Relaxed surfaces of InSiS3 (P-31m)

Miller indices refer to the conventional cell with roughly a = 6.2 Å, c = 6.8 Å. A slab's termination, or an adsorbate's site, needn't be the most stable one. Unless it was free, the lattice is the bulk crystal's, which may come from another functional.

A (0001) slab (4 In, 12 S and 4 Si atoms), relaxed in r2SCAN:
20
Lattice="6.2335 0 0 -3.1168 5.3984 0 0 0 24.5293" pbc="T T F"
S 4.168 0 7.17
S 1.033 1.789 7.17
S -2.084 3.609 7.17
Si 0 0 7.723
In 3.117 1.799 8.849
In 0 3.599 8.849
Si 0 0 9.976
S 2.066 0 10.529
S -1.033 1.789 10.529
S 2.084 3.609 10.529
S 4.168 0 14
S 1.033 1.789 14
S -2.084 3.609 14
Si 0 0 14.553
In 3.117 1.799 15.68
In 0 3.599 15.68
Si 0 0 16.807
S 2.066 0 17.359
S -1.033 1.789 17.359
S 2.084 3.609 17.359

A (20-21) slab (10 In, 30 S and 10 Si atoms), relaxed in r2SCAN:
50
Lattice="6.2335 0 0 3.1168 14.6888 0 0 0 28.9434" pbc="T T F"
S 4.388 3.498 7.12
In 6.251 4.829 8.133
S 1.878 6.503 8.278
S 1.237 2.638 8.757
Si 3.254 3.326 8.914
S 4.365 9.93 9.633
Si 3.004 5.421 9.725
S 5.027 6.028 10.076
S 4.23 2.197 10.486
In 6.226 11.242 10.68
S 8.087 12.913 10.82
In 6.229 3.672 11.192
S 7.453 9.041 11.289
Si 3.239 9.732 11.427
S 2.024 5.205 11.649
S 1.049 1.456 12.194
Si 2.981 11.821 12.255
S 4.999 12.416 12.631
In 3.117 3.032 12.779
S 4.232 8.572 12.975
S 5.178 4.608 13.429
In 6.238 10.007 13.73
S 4.176 0.82 13.869
Si 6.242 1.333 14.062
S 8.218 11.606 14.175
S 7.366 7.852 14.768
Si 6.225 3.435 14.882
S 2.057 3.949 15.075
In 3.113 9.451 15.213
S 1.056 0.16 15.514
S 5.119 10.885 15.968
In 3.116 1.736 16.164
S 4.351 7.041 16.312
S 5.185 3.313 16.75
Si 6.369 7.637 16.689
S 7.326 14.252 17.294
Si 6.111 9.725 17.517
S 8.131 10.416 17.654
In 6.238 1.097 17.752
S 7.497 6.544 18.123
In 3.124 8.216 18.264
S 2.003 2.572 18.458
S 4.323 13.429 18.867
Si 6.346 14.036 19.218
S 4.985 9.528 19.31
Si 2.98 1.442 20.029
S 4.996 2.13 20.186
S 7.473 12.955 20.665
In 9.333 14.628 20.81
S 1.846 1.271 21.823
